Relaxed structures from a DFT study of an O vacancy holding one H in amorphous In-Ga-Zn oxide (In:Ga:Zn = 3:1:1)

They can include metastable forms and reference structures, such as a clean host or a free molecule. Learned potentials proposed many of the starting structures, and made any amorphous part.

A periodic cell (Ga14HIn42O97Zn14, charge +1), relaxed in HSE06:
168
Lattice="12.9744 0 0 0 12.9744 0 0 0 12.9744" pbc="T T T"
O 9.017 6.693 0.042
O 2.966 7.806 0.139
O 1.532 0.787 0.327
In 1.087 6.823 0.495
O 4.568 0.37 0.592
O 8.018 1.576 0.636
In 3.289 1.952 0.56
O 11.85 2.396 0.608
O 10.077 4.234 0.591
O 5.139 3.186 0.677
In 10.483 11.697 0.766
O 0.24 4.985 1.066
O 12.364 10.652 1.111
O 5.869 7.456 1.248
In 9.909 2.191 1.295
Zn 5.027 5.134 1.337
In 0.982 12.058 1.276
In 6.243 9.604 1.42
O 2.488 10.735 1.437
Zn 8.978 5.478 1.647
O 11.558 7.292 1.602
In 6.943 2.942 1.777
O 6.964 5.024 1.851
Zn 3.823 7.55 1.919
O 10.249 0.238 2.25
O 3.412 5.642 2.23
O 9.582 10.409 2.187
O 6.758 11.603 2.186
O 1.179 7.726 2.389
In 5.255 12.919 2.415
In 12.524 9.005 2.499
O 2.875 2.212 2.555
Zn 12.149 5.631 2.603
O 4.372 9.26 2.698
O 8.816 3.024 2.888
Zn 6.907 6.864 2.943
O 8.926 6.724 3.112
In 8.59 11.981 3.125
O 6.011 1.706 3.239
O 7.098 8.955 3.234
Ga 3.065 10.473 3.233
O 0.485 12.815 3.179
In 2.499 4.084 3.266
O 3.647 12.268 3.537
Zn 11.614 0.383 3.674
In 9.164 8.916 3.671
O 0.77 5.083 3.87
O 1.286 10.074 3.887
In 2.161 0.85 4.035
H 7.446 1.125 4.039
O 11.084 4.692 3.966
Zn 1.52 6.834 4.074
O 11.296 8.768 4.128
Zn 5.344 8.829 4.413
O 8.219 0.718 4.499
Ga 5.183 2.47 4.7
O 4.171 4.012 4.666
O 5.982 6.899 4.715
O 3.216 7.377 4.826
O 11.278 1.908 4.912
O 1.485 2.707 4.869
In 9.285 2.731 4.86
In 9.761 6.017 4.894
O 8.791 10.808 4.869
Ga 0.335 11.332 4.932
In 12.588 3.697 5.045
O 11.556 11.869 4.955
O 3.845 10.182 5.209
O 3.932 1.29 5.352
Zn 4.667 12.329 5.463
In 4.35 5.867 5.638
O 9.012 7.883 5.562
O 1.554 12.504 5.649
O 6.653 2.629 5.798
O 8.605 4.517 5.808
In 2.159 8.973 5.783
Zn 7.08 11.006 5.787
O 0.709 7.363 5.92
In 11.788 8.282 6.062
O 6.284 9.261 6.324
In 7.225 7.398 6.43
O 0.361 10.023 6.364
In 10.168 11.285 6.423
In 2.811 2.826 6.52
O 11.102 6.354 6.518
In 7.421 0.749 6.647
Ga 7.059 4.148 6.785
O 2.625 5.066 6.899
O 9.276 1.862 6.99
In 11.446 1.399 7.068
O 12.382 3.282 7.066
O 5.943 5.65 7.08
Zn 0.953 6.02 7.283
In 4.718 10.157 7.322
O 8.273 11.831 7.303
O 3.924 12.127 7.44
Ga 2.118 12.641 7.376
O 10.883 9.591 7.464
O 3.159 8.912 7.62
O 1.81 1.426 7.675
O 4.425 3.369 7.718
O 11.396 12.423 7.802
O 8.092 6.72 8.222
In 10.119 6.238 8.315
O 6.418 0.907 8.442
In 12.796 10.352 8.355
O 7.273 3.624 8.544
Ga 3.429 4.765 8.664
O 12.855 5.687 8.811
O 1.446 11.589 8.758
Ga 5.559 2.617 9.139
In 9.172 2.565 9.101
O 5.784 10.67 9.108
O 11.334 1.837 9.207
In 12.332 3.719 9.154
Ga 2.515 8.315 9.19
O 10.251 4.451 9.349
O 3.117 6.549 9.288
O 0.707 8.579 9.265
Zn 10.123 9.3 9.322
In 7.718 11.814 9.346
In 4.839 12.707 9.336
O 1.915 3.824 9.421
In 6.608 5.742 9.376
Zn 2.257 1.885 9.52
O 4.09 1.565 9.747
O 10.795 7.584 9.697
O 8.996 0.407 9.864
O 4.87 4.578 9.911
O 11.567 10.705 10.025
In 11.004 12.803 9.993
O 8.537 10.045 10.059
In 12.7 6.994 10.403
O 0.985 0.755 10.476
Ga 1.805 12.097 10.541
O 5.818 7.434 10.598
O 3.479 8.918 10.664
In 5.698 9.475 10.839
O 3.585 11.883 10.822
O 6.207 2.588 10.976
O 6.476 12.559 10.956
O 7.611 5.43 11.123
O 9.168 2.723 11.18
Ga 1.694 4.215 11.221
In 3.77 6.796 11.321
O 12.935 3.486 11.366
In 9.469 4.774 11.509
O 1.623 6.001 11.543
In 7.716 1.218 11.597
Ga 5.022 3.767 11.765
O 11.383 5.799 11.866
Ga 8.777 10.007 11.919
In 12.305 10.076 11.897
O 1.228 10.922 11.854
O 3.09 3.332 11.998
In 12.908 1.386 12.145
O 11.661 12.645 12.051
O 12.835 8.079 12.217
Zn 5.014 12.189 12.193
O 10.401 9.186 12.35
O 5.02 5.547 12.395
O 7.264 9.106 12.43
O 8.942 11.732 12.433
In 6.952 6.885 12.472
In 2.918 9.84 12.561
O 4.973 10.275 12.703
Ga 10.746 7.392 12.909
Ga 11.948 4.221 12.967

A periodic cell (Ga14HIn42O97Zn14, charge +1), relaxed in r2SCAN:
168
Lattice="12.9744 0 0 0 12.9744 0 0 0 12.9744" pbc="T T T"
Ga 11.965 4.293 0.045
O 8.959 6.589 0.05
O 3.021 7.86 0.097
O 1.586 0.783 0.256
In 1.155 6.9 0.44
O 4.647 0.397 0.543
In 3.326 1.953 0.478
O 7.979 1.556 0.628
O 5.125 3.206 0.609
O 10.102 4.245 0.572
O 11.922 2.477 0.735
In 10.412 11.79 0.85
O 0.296 5.073 1.067
O 12.266 10.659 1.103
In 0.902 12.039 1.1
In 9.905 2.204 1.242
O 2.419 10.693 1.249
O 5.823 7.461 1.304
Zn 4.975 5.11 1.379
In 6.26 9.614 1.459
O 11.508 7.323 1.619
Zn 8.97 5.359 1.72
In 6.906 2.928 1.775
O 6.932 5.027 1.796
Zn 3.848 7.584 1.857
O 10.19 0.331 2.306
O 3.418 5.699 2.301
O 9.479 10.505 2.251
O 2.806 2.298 2.439
O 1.172 7.766 2.383
O 6.714 11.583 2.354
In 5.232 12.933 2.409
In 12.494 9.026 2.47
Zn 12.192 5.729 2.61
O 4.351 9.296 2.706
O 8.801 3.111 2.823
Zn 6.882 6.839 2.928
Ga 2.973 10.466 2.986
O 8.898 6.72 3.072
O 0.432 12.8 3.081
O 5.894 1.746 3.178
In 2.418 4.133 3.234
O 7.069 8.918 3.276
O 3.478 12.275 3.339
In 8.53 12.022 3.363
Zn 11.602 0.511 3.649
In 9.157 8.898 3.638
In 2.037 0.95 3.838
O 11.074 4.762 3.881
O 0.757 5.198 3.909
O 1.318 10.105 3.858
Zn 1.541 6.932 4.101
O 11.284 8.763 4.119
Zn 5.334 8.814 4.414
O 5.926 6.778 4.649
Ga 5.17 2.414 4.699
O 4.096 3.928 4.681
O 8.44 0.576 4.8
In 9.18 2.608 4.789
O 1.379 2.726 4.785
O 3.245 7.503 4.848
O 11.267 1.992 4.925
In 9.712 6.004 4.864
Ga 0.345 11.395 4.862
O 11.592 11.978 4.888
O 8.872 10.646 4.989
In 12.527 3.828 5.072
O 3.843 1.252 5.269
O 3.935 10.296 5.266
Zn 3.798 12.236 5.375
In 4.258 5.835 5.566
O 8.86 7.866 5.552
O 1.672 12.499 5.592
O 8.519 4.461 5.708
In 2.138 9.093 5.77
O 6.587 2.537 5.862
O 0.746 7.437 5.979
In 11.817 8.338 6.069
O 6.171 9.059 6.319
O 0.325 10.15 6.338
In 2.749 2.82 6.437
O 11.071 6.393 6.431
In 7.121 7.149 6.402
In 10.239 11.47 6.38
Zn 7.947 9.88 6.505
In 7.594 0.757 6.717
Ga 7.041 4.092 6.784
O 2.558 4.981 6.78
In 11.476 1.505 7.1
O 9.32 1.968 7.108
O 12.369 3.391 7.096
O 5.813 5.531 7.067
In 4.732 10.142 7.318
O 10.847 9.677 7.413
O 8.27 11.801 7.363
O 3.843 12.131 7.439
Ga 2.01 12.664 7.426
Zn 1.095 6.208 7.47
O 1.679 1.459 7.624
O 3.016 9.137 7.639
O 4.299 3.317 7.841
O 11.433 12.511 7.799
H 8.255 9.075 7.909
O 8.088 6.403 8.131
In 10.195 6.192 8.278
O 6.333 0.781 8.372
In 12.621 10.478 8.371
O 7.165 3.55 8.552
Ga 3.305 4.806 8.588
O 12.659 5.819 8.778
O 1.354 11.641 8.802
O 2.628 6.596 8.87
Ga 5.487 2.421 9.036
Zn 9.574 9.132 8.963
Ga 2.322 8.411 9.129
O 5.766 10.684 9.083
In 9.177 2.624 9.161
In 12.367 3.789 9.191
O 11.344 1.9 9.274
O 0.52 8.717 9.259
O 1.769 3.854 9.387
O 10.242 4.48 9.444
In 6.565 5.655 9.384
In 7.702 11.862 9.398
In 4.733 12.576 9.366
Zn 2.193 1.929 9.466
O 3.984 1.436 9.733
O 10.582 7.682 9.66
O 8.946 0.477 9.894
O 4.568 4.993 9.981
O 11.43 10.853 10.081
In 10.978 12.91 10.11
O 8.237 9.99 10.223
In 12.528 7.128 10.384
O 0.907 0.844 10.465
O 3.41 8.823 10.548
O 5.862 7.446 10.582
Ga 1.708 12.182 10.577
In 6.019 9.468 10.833
O 6.052 2.672 10.851
O 3.472 11.787 10.908
O 6.407 12.615 10.957
O 9.099 2.761 11.247
Ga 1.681 4.27 11.212
O 7.479 5.312 11.179
In 3.78 6.803 11.197
O 12.913 3.578 11.419
In 9.426 4.838 11.535
O 1.713 6.05 11.489
In 7.591 1.313 11.592
Ga 4.957 3.868 11.729
O 3.073 3.331 11.91
O 11.371 5.889 11.886
In 12.208 10.088 11.869
O 1.109 11.002 11.867
Ga 8.806 9.971 12.014
In 12.912 1.498 12.195
O 12.934 8.157 12.174
Zn 4.998 12.127 12.21
O 11.622 12.799 12.194
In 2.929 9.867 12.348
O 10.388 9.113 12.394
O 8.977 11.723 12.391
O 4.965 5.599 12.459
In 6.883 6.805 12.549
O 7.346 9.025 12.609
O 5.038 10.224 12.622
Ga 10.649 7.352 12.972

A periodic cell (Ga14HIn42O97Zn14, charge +1), relaxed in HSE06:
168
Lattice="12.9744 0 0 0 12.9744 0 0 0 12.9744" pbc="T T T"
Ga 11.944 4.304 0.024
O 8.925 6.592 0.053
O 3.019 7.874 0.13
O 1.564 0.794 0.303
In 1.158 6.911 0.423
In 3.321 1.944 0.497
O 4.609 0.37 0.564
O 7.991 1.595 0.598
O 5.132 3.183 0.606
O 10.079 4.248 0.551
O 11.903 2.498 0.712
In 10.431 11.798 0.861
O 0.256 5.112 1.033
O 12.273 10.657 1.09
In 0.918 12.029 1.115
In 9.909 2.209 1.243
O 5.855 7.464 1.292
O 2.434 10.698 1.254
Zn 4.993 5.09 1.372
In 6.27 9.613 1.454
O 11.43 7.328 1.611
Zn 8.943 5.372 1.706
In 6.912 2.911 1.786
O 6.922 4.993 1.856
Zn 3.887 7.568 1.862
O 10.205 0.334 2.301
O 3.439 5.685 2.302
O 9.526 10.51 2.285
O 6.734 11.59 2.349
O 2.801 2.299 2.448
O 1.06 7.736 2.381
In 12.409 9.008 2.444
In 5.243 12.919 2.408
Zn 12.203 5.743 2.602
O 4.365 9.299 2.704
O 8.81 3.072 2.826
Zn 6.885 6.843 2.94
Ga 2.983 10.461 2.989
O 8.892 6.712 3.088
O 0.463 12.791 3.089
O 5.886 1.734 3.172
In 2.451 4.128 3.249
O 7.081 8.939 3.264
In 8.543 12.009 3.371
O 3.508 12.264 3.356
Zn 11.616 0.489 3.656
In 9.149 8.894 3.659
In 2.055 0.944 3.848
O 11.105 4.789 3.911
O 0.782 5.159 3.897
O 1.36 10.096 3.885
Zn 1.496 6.927 4.101
O 11.269 8.756 4.131
Zn 5.355 8.851 4.422
O 5.894 6.824 4.648
Ga 5.174 2.402 4.699
O 4.117 3.926 4.674
O 8.44 0.567 4.801
In 9.19 2.589 4.782
O 1.394 2.706 4.8
O 11.265 1.985 4.927
In 9.707 5.995 4.87
O 3.2 7.471 4.855
Ga 0.371 11.379 4.873
O 11.616 11.955 4.887
O 8.881 10.651 5.005
In 12.544 3.801 5.057
O 3.847 1.25 5.274
O 3.951 10.272 5.294
Zn 3.795 12.217 5.387
In 4.25 5.832 5.549
O 8.826 7.842 5.54
O 1.684 12.494 5.603
O 8.531 4.434 5.696
In 2.142 9.073 5.78
O 6.586 2.522 5.861
O 0.72 7.438 5.979
In 11.812 8.345 6.076
O 0.335 10.142 6.348
In 2.761 2.814 6.445
In 7.092 7.162 6.395
O 6.173 9.074 6.353
In 10.256 11.473 6.375
O 11.027 6.429 6.453
Zn 7.939 9.906 6.523
In 7.608 0.755 6.716
Ga 7.043 4.087 6.765
O 2.566 4.961 6.771
O 5.812 5.518 7.018
In 11.465 1.515 7.106
O 9.319 1.962 7.112
O 12.369 3.384 7.085
In 4.715 10.124 7.346
O 10.856 9.697 7.41
O 8.28 11.809 7.373
O 3.849 12.115 7.449
Ga 2.022 12.665 7.434
Zn 1.091 6.201 7.463
O 1.717 1.458 7.634
O 2.996 9.139 7.658
O 11.424 12.528 7.783
O 4.295 3.321 7.854
H 8.238 9.034 7.903
O 8.04 6.392 8.114
In 10.132 6.186 8.267
O 6.347 0.777 8.363
In 12.627 10.489 8.369
O 7.165 3.551 8.533
Ga 3.292 4.813 8.587
O 12.666 5.81 8.796
O 2.596 6.594 8.832
O 1.342 11.661 8.805
Zn 9.56 9.143 8.94
Ga 5.494 2.42 9.023
In 9.183 2.628 9.144
Ga 2.294 8.392 9.138
O 5.765 10.688 9.097
In 12.362 3.796 9.181
O 0.494 8.719 9.249
O 11.348 1.906 9.274
O 1.776 3.852 9.397
O 10.236 4.479 9.415
In 6.544 5.641 9.375
In 7.702 11.89 9.399
In 4.741 12.575 9.359
Zn 2.215 1.931 9.477
O 10.541 7.673 9.625
O 4.011 1.427 9.723
O 8.956 0.482 9.902
O 4.561 5.031 9.971
O 11.483 10.891 10.095
In 10.978 12.925 10.126
O 8.244 10.027 10.222
In 12.463 7.148 10.35
O 0.949 0.851 10.505
O 5.851 7.478 10.603
O 3.356 8.792 10.571
Ga 1.711 12.174 10.582
O 6.051 2.704 10.834
In 6.054 9.489 10.84
O 3.48 11.787 10.894
O 6.417 12.644 10.957
O 7.503 5.371 11.139
O 9.069 2.785 11.205
Ga 1.688 4.265 11.216
In 3.795 6.81 11.229
O 12.916 3.586 11.415
In 9.412 4.835 11.52
O 1.788 6.026 11.53
In 7.579 1.353 11.575
Ga 4.94 3.856 11.738
O 3.074 3.306 11.917
O 11.326 5.896 11.86
In 12.233 10.073 11.863
O 1.126 10.996 11.877
Ga 8.829 9.978 12.007
O 12.94 8.136 12.136
In 12.924 1.506 12.209
Zn 4.995 12.142 12.196
O 11.613 12.843 12.193
O 10.403 9.098 12.352
In 2.946 9.865 12.358
O 9.009 11.711 12.417
O 4.994 5.588 12.453
In 6.881 6.832 12.519
O 7.362 9.05 12.605
O 5.051 10.231 12.609
Ga 10.612 7.344 12.956
